Relaxed point defects in SbAs2Se8W4 (P-1)

Each is one defect in a periodic cell, named by the atoms that it adds and removes. Nearby atoms may have rearranged, and its site needn't be the most stable one. Unless it was free, the lattice is the bulk crystal's, which may come from another functional.

W in place of one As atom (As11Sb6Se48W25, charge -1), loosely relaxed in r2SCAN+rVV10:
90
Lattice="9.8619 -5.704 -0.3543 9.8617 5.7013 -0.427 5.2601 -1.0778 18.2054" pbc="T T T"
W 9.951 -3.459 -0.263
Sb 15.228 -0.007 0.262
Sb 8.497 0.14 0.291
As 12.129 1.971 0.314
As 8.694 3.49 0.379
As 5.438 2.046 0.498
As 5.586 -2.164 0.733
As 11.848 -1.966 0.676
Sb 1.711 0.039 0.896
Se 16.43 -1.058 3.585
Se 14.777 1.801 3.619
Se 13.156 -1.039 3.723
Se 11.498 -3.898 3.799
Se 9.852 -1.047 3.831
Se 11.479 1.8 3.766
Se 9.854 4.656 3.792
Se 8.205 -3.899 3.902
Se 8.198 1.806 3.889
Se 6.569 -1.035 3.965
Se 4.91 1.804 4.029
Se 3.279 -1.053 4.093
W 18.139 -0.087 5.169
W 16.488 -2.944 5.267
W 14.854 -0.085 5.314
W 13.2 2.761 5.35
W 13.203 -2.932 5.399
W 11.563 -0.093 5.437
W 11.563 -5.797 5.468
W 9.911 -2.939 5.513
W 9.907 2.767 5.485
W 6.628 -2.935 5.636
W 8.276 -0.084 5.568
W 4.983 -0.092 5.699
Se 19.844 -1.024 6.782
Se 16.565 -1.027 6.915
Se 14.908 -3.884 7.003
Se 14.915 1.832 6.957
Se 11.62 -3.881 7.124
Se 13.273 -1.021 7.054
Se 11.62 1.824 7.089
Se 8.334 -3.876 7.246
Se 9.983 -1.031 7.172
Se 8.337 1.824 7.227
Se 6.697 -1.029 7.3
Se 3.406 -1.032 7.435
Se 21.576 -0.049 9.963
Se 18.305 -0.048 10.097
Se 16.663 2.8 10.147
Se 16.661 -2.902 10.178
Se 15.011 -0.044 10.226
Se 13.372 -2.903 10.309
Se 13.365 2.79 10.27
Se 10.086 -2.906 10.443
Se 11.727 -0.051 10.357
Se 10.087 2.801 10.414
Se 8.44 -0.047 10.486
Se 5.149 -0.055 10.61
W 20.008 -0.988 11.712
W 16.723 -0.98 11.826
W 18.372 1.859 11.759
W 15.081 -3.845 11.913
W 15.079 1.868 11.884
W 13.417 4.704 11.912
W 13.436 -0.992 11.965
W 11.795 1.856 12.021
W 11.798 -3.843 12.053
W 10.15 -0.994 12.09
W 8.507 1.862 12.148
W 6.863 -0.987 12.223
Se 21.72 -0.032 13.309
Se 20.08 -2.883 13.396
Se 18.427 -0.034 13.44
Se 16.785 -2.869 13.503
Se 16.794 2.826 13.481
Se 15.121 -5.749 13.574
Se 15.143 -0.023 13.56
Se 13.501 2.826 13.616
Se 13.512 -2.883 13.651
Se 11.854 -0.043 13.691
Se 10.223 -2.882 13.783
Se 8.577 -0.034 13.821
As 16.435 -4.706 16.076
Sb 16.255 -1.168 17.112
Sb 23.089 -0.883 17.107
As 19.411 0.942 17.061
As 12.587 1.049 17.051
As 19.042 -3.135 17.242
As 16.026 2.495 17.224
As 12.964 -3.298 17.434
Sb 9.543 -1.219 17.599

W in place of one As atom (As11Sb6Se48W25, charge -3), loosely relaxed in r2SCAN+rVV10:
90
Lattice="9.8619 -5.704 -0.3543 9.8617 5.7013 -0.427 5.2601 -1.0778 18.2054" pbc="T T T"
As 12.773 1.944 0.118
Sb 15.804 0.058 0.196
Sb 9.283 0.418 0.316
As 9.591 3.853 0.351
As 6.387 2.218 0.609
As 6.202 -2.077 0.68
As 9.891 -3.043 0.805
Sb 2.947 0.503 1.029
Se 16.269 -1.117 3.566
Se 14.618 1.75 3.595
Se 12.975 -1.1 3.67
Se 11.338 1.755 3.741
Se 11.333 -3.957 3.784
Se 9.691 -1.104 3.827
Se 9.696 4.612 3.808
Se 8.046 -3.948 3.897
Se 8.056 1.757 3.869
Se 6.407 -1.079 3.966
Se 4.76 1.752 3.995
Se 3.114 -1.118 4.089
W 17.966 -0.131 5.167
W 16.341 -3.003 5.257
W 14.684 -0.144 5.281
W 13.044 -2.981 5.372
W 11.405 -0.14 5.421
W 13.05 2.704 5.357
W 11.417 -5.847 5.472
W 9.748 -2.994 5.512
W 9.757 2.706 5.477
W 6.467 -2.992 5.629
W 8.122 -0.123 5.561
W 4.812 -0.141 5.684
Se 19.68 -1.076 6.773
Se 18.031 1.777 6.822
Se 16.391 -1.081 6.9
Se 14.762 1.763 6.948
Se 14.748 -3.932 6.986
Se 13.112 -1.077 7.028
Se 13.115 4.617 7.012
Se 11.469 -3.925 7.117
Se 11.467 1.767 7.086
Se 9.825 -1.079 7.164
Se 8.184 1.776 7.227
Se 6.535 -1.075 7.288
Se 21.394 -0.048 9.967
Se 18.113 -0.049 10.111
Se 16.477 -2.898 10.185
Se 14.833 -0.05 10.238
Se 16.477 2.796 10.156
Se 13.184 -2.893 10.316
Se 13.188 2.789 10.276
Se 11.555 -0.053 10.358
Se 9.903 2.804 10.416
Se 9.898 -2.906 10.451
Se 8.261 -0.048 10.482
Se 4.972 -0.045 10.605
W 19.823 -0.987 11.718
W 18.182 1.859 11.77
W 14.894 -3.84 11.916
W 16.537 -0.986 11.85
W 14.895 1.86 11.897
W 13.248 4.716 11.908
W 13.258 -0.985 11.98
W 11.609 1.855 12.023
W 11.611 -3.842 12.058
W 9.976 -0.985 12.09
W 8.325 1.858 12.146
W 6.681 -0.98 12.225
Se 21.544 -0.034 13.309
Se 19.891 -2.882 13.401
Se 16.604 -2.887 13.529
Se 18.244 -0.034 13.46
Se 16.603 2.836 13.494
Se 14.949 -5.732 13.582
Se 14.966 -0.029 13.592
Se 13.313 2.837 13.615
Se 13.321 -2.883 13.658
Se 11.675 -0.03 13.713
Se 10.036 -2.874 13.788
Se 8.395 -0.029 13.824
As 16.668 -5.394 16.14
Sb 16.812 -1.252 16.904
As 20.084 1.006 16.946
As 13.455 1.323 17.096
As 16.995 2.9 17.334
As 19.729 -3.164 17.445
As 13.526 -2.995 17.489
Sb 14.03 -6.172 17.589
Sb 10.518 -0.979 17.605
W 17.33 -3.89 17.731

W in place of one As atom (As11Sb6Se48W25, charge -2, atomic moments summing to 0.9 μB), loosely relaxed in r2SCAN+rVV10:
90
Lattice="9.8619 -5.704 -0.3543 9.8617 5.7013 -0.427 5.2601 -1.0778 18.2054" pbc="T T T"
W 9.96 -3.624 -0.291
Sb 15.168 -0.038 0.237
Sb 8.521 0.18 0.33
As 12.15 2.022 0.305
As 8.701 3.494 0.411
As 5.406 2.105 0.49
As 11.765 -1.957 0.595
As 5.67 -2.16 0.755
Sb 1.761 0.006 0.973
Se 16.431 -1.057 3.575
Se 14.779 1.799 3.609
Se 13.152 -1.044 3.704
Se 11.498 -3.9 3.79
Se 9.853 -1.05 3.823
Se 11.481 1.798 3.756
Se 9.856 4.658 3.783
Se 8.206 -3.901 3.895
Se 8.199 1.805 3.88
Se 6.572 -1.036 3.962
Se 4.913 1.8 4.023
Se 3.285 -1.056 4.089
W 18.141 -0.087 5.165
W 16.491 -2.943 5.26
W 14.851 -0.089 5.305
W 13.202 2.759 5.345
W 13.204 -2.932 5.39
W 11.564 -0.098 5.428
W 11.568 -5.8 5.462
W 9.91 -2.941 5.508
W 9.908 2.767 5.477
W 6.63 -2.938 5.631
W 8.28 -0.084 5.564
W 4.985 -0.095 5.698
Se 19.847 -1.026 6.775
Se 16.564 -1.027 6.908
Se 14.916 1.828 6.95
Se 14.909 -3.883 6.996
Se 13.273 -1.024 7.046
Se 11.623 -3.883 7.116
Se 11.621 1.82 7.08
Se 8.335 -3.878 7.243
Se 9.986 -1.033 7.166
Se 8.34 1.825 7.221
Se 6.7 -1.031 7.296
Se 3.407 -1.035 7.433
Se 21.571 -0.049 9.963
Se 18.299 -0.047 10.099
Se 16.66 2.801 10.149
Se 16.657 -2.901 10.178
Se 15.008 -0.044 10.227
Se 13.367 -2.903 10.31
Se 13.36 2.79 10.27
Se 10.081 -2.906 10.444
Se 11.723 -0.051 10.357
Se 10.082 2.802 10.416
Se 8.434 -0.045 10.487
Se 5.145 -0.053 10.606
W 20.003 -0.988 11.714
W 16.718 -0.982 11.828
W 18.368 1.859 11.762
W 15.078 -3.847 11.913
W 15.074 1.869 11.884
W 13.416 4.707 11.908
W 13.432 -0.991 11.965
W 11.79 1.856 12.022
W 11.793 -3.844 12.053
W 10.145 -0.992 12.089
W 6.856 -0.983 12.224
W 8.5 1.863 12.151
Se 21.72 -0.033 13.31
Se 20.075 -2.883 13.398
Se 18.422 -0.034 13.444
Se 16.778 -2.873 13.511
Se 16.788 2.828 13.483
Se 15.12 -5.744 13.581
Se 15.138 -0.023 13.561
Se 13.497 2.83 13.617
Se 13.508 -2.884 13.652
Se 11.849 -0.042 13.694
Se 10.219 -2.879 13.785
Se 8.569 -0.034 13.825
As 16.473 -4.778 16.039
Sb 16.277 -1.068 17.13
As 19.448 0.994 17.068
As 12.594 1.053 17.086
As 18.958 -3.148 17.189
Sb 23.044 -0.92 17.162
As 16.028 2.552 17.246
As 13.053 -3.274 17.507
Sb 9.563 -1.226 17.664

W in place of one Se atom (As12Sb6Se47W25, charge +2), relaxed in r2SCAN+rVV10:
90
Lattice="9.8619 -5.704 -0.3543 9.8617 5.7013 -0.427 5.2601 -1.0778 18.2054" pbc="T T T"
Sb 15.593 -0.466 0.021
As 12.631 -2.658 0.273
As 12.624 1.608 0.263
As 9.31 -4.328 0.437
As 9.272 3.266 0.431
Sb 2.48 -0.473 0.543
As 5.921 -2.552 0.605
As 5.982 1.499 0.641
Sb 9.2 -0.592 0.93
Se 19.508 -0.809 3.351
Se 14.589 -3.679 3.533
Se 12.869 -0.845 3.542
Se 16.24 -0.825 3.499
Se 14.581 2.026 3.524
Se 11.269 -3.603 3.603
W 10.239 -1.136 3.662
Se 11.24 1.988 3.686
Se 8.021 -3.614 3.845
Se 6.446 -0.833 3.847
Se 8.067 1.974 3.772
Se 3.082 -0.837 4.02
W 16.3 -2.746 5.134
W 17.947 0.157 5.084
W 14.621 0.134 5.199
W 13 -2.72 5.268
W 12.997 2.958 5.257
W 11.349 -5.526 5.365
W 8.242 0.044 5.406
W 9.714 3.005 5.394
W 9.71 -2.722 5.538
W 11.366 0.165 5.47
W 6.424 -2.713 5.555
W 4.819 0.145 5.565
Se 19.653 -0.773 6.686
Se 16.354 -0.823 6.791
Se 14.732 -3.667 6.87
Se 14.703 2.031 6.866
Se 13.108 -0.84 6.981
Se 11.477 -3.661 7.063
Se 8.155 1.993 7.081
Se 11.417 2.135 7.07
Se 8.071 -3.674 7.232
Se 6.553 -0.785 7.158
Se 9.814 -0.819 7.204
Se 3.226 -0.792 7.303
Se 21.544 -0.016 10.003
Se 18.25 -0.017 10.132
Se 16.612 -2.873 10.219
Se 16.611 2.843 10.179
Se 14.967 -0.019 10.262
Se 13.324 2.834 10.309
Se 13.329 -2.865 10.353
Se 11.678 -0.019 10.397
Se 10.031 2.841 10.443
Se 10.038 -2.868 10.48
Se 8.393 -0.013 10.532
Se 5.104 -0.013 10.656
W 19.964 -0.949 11.741
W 18.317 1.894 11.787
W 16.675 -0.96 11.871
W 15.04 1.892 11.914
W 15.036 -3.807 11.962
W 13.391 -0.952 12.007
W 11.742 1.894 12.045
W 13.388 4.745 11.967
W 11.752 -3.808 12.087
W 10.103 -0.956 12.138
W 8.461 1.897 12.186
W 6.814 -0.95 12.265
Se 21.677 0.003 13.343
Se 20.035 -2.838 13.417
Se 18.379 0.001 13.466
Se 16.745 2.861 13.51
Se 15.093 -5.703 13.637
Se 16.747 -2.849 13.556
Se 15.103 0.004 13.603
Se 13.458 2.839 13.629
Se 13.458 -2.843 13.686
Se 11.812 0.007 13.735
Se 10.17 -2.857 13.804
Se 8.527 0.003 13.867
Sb 23.272 -1.611 16.692
As 19.81 0.536 16.86
As 16.495 -5.2 17.042
As 19.877 -3.74 16.961
As 16.485 2.019 17.07
Sb 10.215 -1.567 17.307
Sb 16.701 -1.605 17.305
As 13.33 -3.562 17.574
As 13.375 0.294 17.592

W in place of one Se atom (As12Sb6Se47W25, charge -2), loosely relaxed in r2SCAN+rVV10:
90
Lattice="9.8619 -5.704 -0.3543 9.8617 5.7013 -0.427 5.2601 -1.0778 18.2054" pbc="T T T"
Sb 15.726 -0.38 0.002
As 12.698 -2.513 0.328
As 12.782 1.772 0.303
As 9.326 3.243 0.332
As 9.406 -4.239 0.44
As 6.176 1.681 0.497
Sb 2.582 -0.326 0.558
As 6.084 -2.423 0.668
Sb 9.481 -0.571 1.309
Se 19.473 -0.883 3.397
Se 14.598 -3.774 3.533
Se 12.87 -0.874 3.55
Se 16.201 -0.935 3.514
Se 11.235 -3.731 3.636
Se 14.55 1.964 3.57
Se 11.283 2.062 3.642
Se 7.907 -3.808 3.816
Se 8.072 1.907 3.801
W 10.235 -1.236 3.94
Se 6.435 -0.931 3.871
Se 3.077 -0.882 4.035
W 17.868 0.052 5.126
W 12.997 -2.8 5.234
W 16.285 -2.828 5.161
W 14.608 0.048 5.219
W 12.972 2.952 5.298
W 11.341 -5.613 5.393
W 8.173 -0.005 5.42
W 11.455 0.312 5.412
W 9.742 2.936 5.425
W 9.545 -2.993 5.507
W 6.416 -2.834 5.584
W 4.805 0.064 5.595
Se 19.623 -0.851 6.712
Se 16.307 -0.927 6.834
Se 14.694 -3.733 6.879
Se 13.065 -0.907 6.948
Se 14.68 1.957 6.887
Se 11.438 -3.72 7.033
Se 9.859 -0.931 7.016
Se 8.149 1.916 7.111
Se 6.54 -0.873 7.184
Se 11.42 2.117 7.158
Se 8.005 -3.796 7.316
Se 3.22 -0.828 7.351
Se 21.504 -0.005 9.969
Se 18.21 -0.008 10.101
Se 16.571 -2.861 10.188
Se 14.925 -0.007 10.235
Se 16.567 2.853 10.15
Se 13.286 -2.852 10.323
Se 13.285 2.844 10.277
Se 9.998 -2.856 10.445
Se 11.64 -0.006 10.358
Se 9.991 2.851 10.412
Se 8.357 -0.003 10.491
Se 5.065 0.001 10.623
W 19.926 -0.938 11.711
W 16.635 -0.948 11.844
W 18.278 1.906 11.756
W 14.996 -3.795 11.933
W 14.996 1.904 11.89
W 13.35 4.756 11.935
W 13.347 -0.938 11.982
W 11.704 1.903 12.017
W 11.71 -3.798 12.057
W 10.067 -0.942 12.103
W 6.775 -0.937 12.233
W 8.42 1.907 12.156
Se 21.639 0.012 13.315
Se 19.994 -2.826 13.387
Se 18.342 0.014 13.442
Se 16.706 -2.836 13.533
Se 16.705 2.875 13.481
Se 15.057 -5.69 13.61
Se 15.063 0.015 13.582
Se 13.416 2.855 13.609
Se 13.415 -2.833 13.662
Se 11.771 0.021 13.712
Se 10.128 -2.84 13.776
Se 8.49 0.013 13.837
Sb 23.407 -1.541 16.692
As 19.971 0.685 16.892
As 19.914 -3.6 16.953
As 16.582 -5.042 17.071
As 16.619 2.132 17.086
As 13.37 0.518 17.217
Sb 10.36 -1.477 17.357
Sb 16.738 -1.435 17.471
As 13.551 -3.322 17.742

W in place of one Se atom (As12Sb6Se47W25, charge -4), loosely relaxed in r2SCAN+rVV10:
90
Lattice="9.8619 -5.704 -0.3543 9.8617 5.7013 -0.427 5.2601 -1.0778 18.2054" pbc="T T T"
Sb 15.276 -0.012 0.217
As 12.133 -2.053 0.325
As 12.168 2.018 0.269
As 8.819 3.648 0.329
As 8.878 -3.692 0.386
Sb 8.645 0.062 0.415
As 5.59 2.026 0.423
As 5.569 -2.052 0.568
Sb 2.095 0.004 0.79
Se 16.409 -1.062 3.579
Se 14.743 1.801 3.629
Se 13.154 -1.047 3.72
Se 11.517 -3.914 3.775
Se 9.837 -1.056 3.761
Se 11.464 1.817 3.783
Se 9.839 4.678 3.8
Se 8.14 -3.905 3.936
Se 8.185 1.835 3.877
Se 6.537 -1.048 3.99
Se 4.914 1.793 4.013
Se 3.271 -1.07 4.102
W 18.109 -0.107 5.188
W 16.456 -2.937 5.279
W 14.864 -0.074 5.324
W 13.24 -2.966 5.4
W 13.202 2.765 5.381
W 11.56 -5.806 5.476
W 9.912 -2.901 5.522
W 11.481 -0.143 5.497
W 9.88 2.826 5.499
W 8.296 -0.075 5.591
W 6.555 -2.959 5.681
W 4.946 -0.076 5.72
Se 19.833 -0.993 6.813
Se 16.549 -1.03 6.95
Se 14.911 -3.885 7.039
Se 14.875 1.815 7.015
Se 11.615 -3.85 7.129
W 9.948 -1.079 7.149
Se 13.249 -1.039 7.057
Se 11.568 1.813 7.105
Se 8.334 1.834 7.248
Se 8.323 -3.853 7.267
Se 6.7 -1.015 7.32
Se 3.387 -1.027 7.472
Se 21.593 -0.048 9.945
Se 18.306 -0.045 10.087
Se 16.665 2.795 10.122
Se 16.665 -2.908 10.167
Se 15.017 -0.052 10.211
Se 13.38 2.795 10.249
Se 13.38 -2.904 10.293
Se 11.702 -0.073 10.314
Se 10.092 -2.886 10.395
Se 10.1 2.802 10.385
Se 8.467 -0.063 10.458
Se 5.16 -0.061 10.601
W 20.025 -0.986 11.689
W 18.394 1.879 11.743
W 16.724 -0.994 11.825
W 15.094 -3.857 11.906
W 13.424 -0.977 11.946
W 15.082 1.858 11.87
W 13.436 4.709 11.915
W 11.785 -3.832 12.035
W 11.806 1.843 11.997
W 10.158 -1.015 12.092
W 8.522 1.861 12.127
W 6.877 -0.995 12.21
Se 21.721 -0.019 13.293
Se 20.098 -2.88 13.366
Se 18.438 -0.028 13.421
Se 16.8 -2.889 13.505
Se 16.8 2.823 13.467
Se 15.149 -5.746 13.59
Se 13.514 -2.875 13.624
Se 15.143 -0.026 13.551
Se 13.508 2.819 13.606
Se 11.852 -0.039 13.697
Se 10.233 -2.883 13.799
Se 8.58 -0.024 13.816
Sb 22.887 -1.081 16.745
As 19.363 -3.104 17.012
As 19.439 0.944 16.969
As 16.17 -4.772 17.139
Sb 16.31 -1.101 17.066
As 12.845 0.969 17.099
As 16.135 2.584 17.125
As 12.828 -3.123 17.268
Sb 9.697 -1.134 17.314

W in place of one Se atom (As12Sb6Se47W25, charge -1, atomic moments summing to 0.7 μB), relaxed in r2SCAN+rVV10:
90
Lattice="9.8619 -5.704 -0.3543 9.8617 5.7013 -0.427 5.2601 -1.0778 18.2054" pbc="T T T"
Sb 15.712 -0.34 0.044
As 12.706 -2.535 0.31
As 12.75 1.722 0.3
As 9.414 -4.21 0.438
As 9.354 3.34 0.459
As 6.04 -2.474 0.628
Sb 2.578 -0.331 0.586
As 6.13 1.614 0.678
Sb 9.411 -0.596 1.139
Se 19.497 -0.874 3.396
Se 14.613 -3.77 3.536
Se 16.229 -0.925 3.515
Se 11.261 -3.732 3.629
Se 12.88 -0.884 3.559
Se 14.573 1.962 3.56
Se 11.294 2.056 3.654
Se 7.954 -3.781 3.832
W 10.269 -1.225 3.803
Se 8.097 1.908 3.8
Se 6.454 -0.929 3.862
Se 3.099 -0.894 4.037
W 17.903 0.064 5.123
W 13.008 -2.812 5.24
W 16.303 -2.825 5.154
W 14.625 0.054 5.215
W 13 2.936 5.295
W 11.362 -5.613 5.39
W 8.212 -0.024 5.408
W 11.406 0.273 5.408
W 9.76 2.947 5.423
W 9.62 -2.933 5.504
W 6.432 -2.821 5.577
W 4.826 0.067 5.589
Se 19.647 -0.845 6.715
Se 16.33 -0.92 6.825
Se 14.718 -3.731 6.877
Se 13.065 -0.903 6.934
Se 14.708 1.953 6.887
Se 11.463 -3.726 7.038
Se 9.854 -0.917 7.076
Se 8.167 1.91 7.094
Se 11.438 2.107 7.139
Se 6.563 -0.867 7.175
Se 8.046 -3.776 7.289
Se 3.243 -0.837 7.343
Se 21.486 0.005 9.967
Se 18.192 0.004 10.097
Se 16.552 2.863 10.144
Se 16.553 -2.851 10.181
Se 14.908 0.003 10.226
Se 13.267 -2.843 10.316
Se 13.267 2.856 10.271
Se 9.98 -2.845 10.442
Se 11.62 0.004 10.356
Se 9.972 2.862 10.404
Se 8.337 0.007 10.489
Se 5.047 0.008 10.619
W 19.906 -0.929 11.707
W 16.616 -0.938 11.838
W 18.26 1.917 11.752
W 14.976 -3.785 11.926
W 14.979 1.914 11.882
W 13.331 4.767 11.932
W 13.331 -0.93 11.972
W 11.683 1.916 12.008
W 11.691 -3.786 12.053
W 10.047 -0.933 12.101
W 8.401 1.918 12.149
W 6.758 -0.928 12.229
Se 21.619 0.023 13.309
Se 19.974 -2.817 13.383
Se 18.322 0.024 13.435
Se 16.686 -2.827 13.522
Se 16.685 2.883 13.477
Se 15.038 -5.679 13.604
Se 15.044 0.026 13.571
Se 13.396 2.864 13.598
Se 13.398 -2.821 13.653
Se 11.755 0.031 13.701
Se 10.11 -2.829 13.774
Se 8.47 0.025 13.831
Sb 23.39 -1.523 16.715
As 19.909 0.644 16.861
As 16.599 -5.079 17.047
As 19.984 -3.637 17.017
As 16.59 2.133 17.127
Sb 10.341 -1.455 17.374
Sb 16.783 -1.473 17.359
As 13.462 -3.407 17.615
As 13.517 0.318 17.643

Sb in place of one W atom (As12Sb7Se48W23, charge +1), loosely relaxed in r2SCAN+rVV10:
90
Lattice="9.8619 -5.704 -0.3543 9.8617 5.7013 -0.427 5.2601 -1.0778 18.2054" pbc="T T T"
Sb 15.194 0.028 0.11
As 12.151 2.036 0.189
As 12.097 -2.065 0.277
As 8.86 -3.66 0.365
Sb 8.629 0.042 0.392
As 5.571 2.046 0.448
As 8.811 3.661 0.393
As 5.519 -2.051 0.544
Sb 2.064 0.038 0.656
Se 16.345 -1.125 3.492
Se 14.85 1.723 3.532
Se 13.113 -0.996 3.629
Se 11.436 -3.746 3.737
Se 9.842 -0.968 3.75
Se 11.468 1.866 3.74
Se 8.102 1.754 3.784
Se 9.694 4.57 3.776
Se 8.229 -3.948 3.898
Se 6.617 -1.093 3.892
Se 3.455 -1.197 4.006
Se 4.859 1.77 3.972
W 17.974 -0.163 5.13
W 16.44 -2.982 5.205
W 14.827 -0.131 5.247
W 13.214 -2.853 5.333
W 13.343 2.636 5.286
Sb 11.691 -5.772 5.44
W 11.539 -0.051 5.383
W 9.735 2.657 5.424
W 9.878 -2.794 5.467
W 8.271 -0.092 5.506
W 6.647 -2.983 5.591
W 5.09 -0.12 5.636
Se 19.659 -1.128 6.735
Se 14.862 -3.911 6.943
Se 16.473 -1.101 6.898
Se 14.985 1.743 6.933
Se 13.246 -0.977 7.013
Se 11.601 1.887 6.998
Se 11.573 -3.711 7.091
Se 8.359 -3.923 7.181
Se 9.967 -0.937 7.155
Se 8.244 1.777 7.214
Se 6.747 -1.078 7.264
Se 3.603 -1.181 7.413
Se 21.604 -0.057 10.029
Se 18.312 -0.062 10.164
Se 16.681 2.792 10.212
Se 16.676 -2.911 10.251
Se 15.03 -0.056 10.299
Se 13.39 2.791 10.342
Se 13.394 -2.908 10.377
Se 11.741 -0.06 10.428
Se 10.101 -2.907 10.509
Se 10.105 2.793 10.471
Se 8.456 -0.054 10.559
Se 5.167 -0.059 10.686
W 20.025 -0.997 11.769
W 18.389 1.849 11.822
W 16.736 -0.999 11.907
W 15.101 -3.853 11.989
W 13.453 -0.996 12.035
W 15.101 1.859 11.951
W 13.449 4.703 11.996
W 11.814 -3.844 12.114
W 11.814 1.852 12.083
W 10.161 -0.997 12.168
W 8.528 1.86 12.211
W 6.877 -0.996 12.293
Se 20.104 -2.885 13.448
Se 21.731 -0.032 13.362
Se 18.445 -0.045 13.5
Se 16.816 2.815 13.544
Se 16.81 -2.892 13.587
Se 15.158 -0.03 13.629
Se 15.155 -5.749 13.666
Se 13.527 -2.889 13.709
Se 13.523 2.813 13.68
Se 10.237 -2.891 13.845
Se 11.87 -0.043 13.762
Se 8.581 -0.029 13.888
Sb 22.886 -1.102 16.779
As 19.395 0.988 16.888
As 19.349 -3.127 16.978
Sb 16.305 -1.106 17.04
As 16.105 -4.728 17.058
As 16.067 2.588 17.099
As 12.828 0.991 17.163
As 12.783 -3.111 17.264
Sb 9.738 -1.102 17.291

Sb in place of one W atom (As12Sb7Se48W23, charge -1), relaxed in r2SCAN+rVV10:
90
Lattice="9.8619 -5.704 -0.3543 9.8617 5.7013 -0.427 5.2601 -1.0778 18.2054" pbc="T T T"
Sb 15.228 0.019 0.158
As 12.183 2.044 0.205
As 12.147 -2.072 0.299
As 8.896 -3.683 0.408
As 8.851 3.642 0.382
Sb 8.669 0.034 0.488
As 5.597 2.041 0.465
As 5.564 -2.064 0.581
Sb 2.079 0.009 0.678
Se 16.361 -1.076 3.564
Se 14.664 1.762 3.59
Se 11.692 -3.982 3.717
Se 13.085 -1.069 3.734
Se 11.444 1.864 3.728
Se 9.834 4.694 3.801
Se 7.949 -3.985 3.878
Se 9.834 -0.983 3.898
Se 8.188 1.873 3.852
Se 6.587 -1.066 3.995
Se 4.973 1.758 3.985
Se 3.306 -1.076 4.08
W 18.046 -0.163 5.175
W 16.479 -2.948 5.257
W 14.791 -0.102 5.301
W 13.154 2.752 5.348
W 13.332 -2.986 5.379
W 11.539 0.022 5.433
W 11.61 -5.861 5.462
Sb 9.902 -3.235 5.525
W 9.888 2.804 5.478
W 6.443 -2.989 5.648
W 8.258 0.033 5.561
W 5.001 -0.105 5.694
Se 19.826 -0.993 6.774
Se 16.489 -1.049 6.927
Se 17.946 1.738 6.885
Se 14.972 -3.922 7.023
Se 13.214 -1.052 7.014
Se 14.801 1.783 6.989
Se 9.957 -0.945 7.123
Se 11.585 1.888 7.116
Se 11.835 -3.968 7.174
Se 8.326 1.894 7.246
Se 6.712 -1.053 7.268
Se 3.432 -1.053 7.442
Se 21.597 -0.054 9.97
Se 18.307 -0.058 10.1
Se 16.669 2.799 10.146
Se 16.668 -2.905 10.187
Se 15.022 -0.051 10.231
Se 13.387 -2.903 10.312
Se 13.381 2.798 10.28
Se 10.093 -2.905 10.437
Se 11.733 -0.054 10.356
Se 10.097 2.8 10.407
Se 8.448 -0.048 10.486
Se 5.159 -0.054 10.621
W 20.019 -0.991 11.709
W 16.729 -0.993 11.843
W 18.379 1.855 11.754
W 15.092 -3.847 11.925
W 15.093 1.862 11.887
W 13.442 4.71 11.937
W 11.806 -3.84 12.048
W 13.443 -0.99 11.969
W 11.805 1.856 12.018
W 10.154 -0.992 12.096
W 8.518 1.862 12.147
W 6.871 -0.989 12.228
Se 21.724 -0.025 13.304
Se 20.095 -2.882 13.385
Se 18.437 -0.037 13.438
Se 16.802 -2.886 13.524
Se 16.809 2.822 13.478
Se 15.151 -5.741 13.605
Se 13.518 -2.881 13.646
Se 15.149 -0.026 13.566
Se 13.514 2.817 13.618
Se 11.86 -0.039 13.697
Se 10.228 -2.884 13.778
Se 8.577 -0.026 13.825
Sb 22.908 -1.103 16.796
As 19.441 0.978 16.909
As 19.387 -3.125 16.982
As 16.137 -4.736 17.086
Sb 16.324 -1.115 17.082
As 16.099 2.57 17.073
As 12.863 0.948 17.183
As 12.836 -3.112 17.307
Sb 9.763 -1.121 17.325
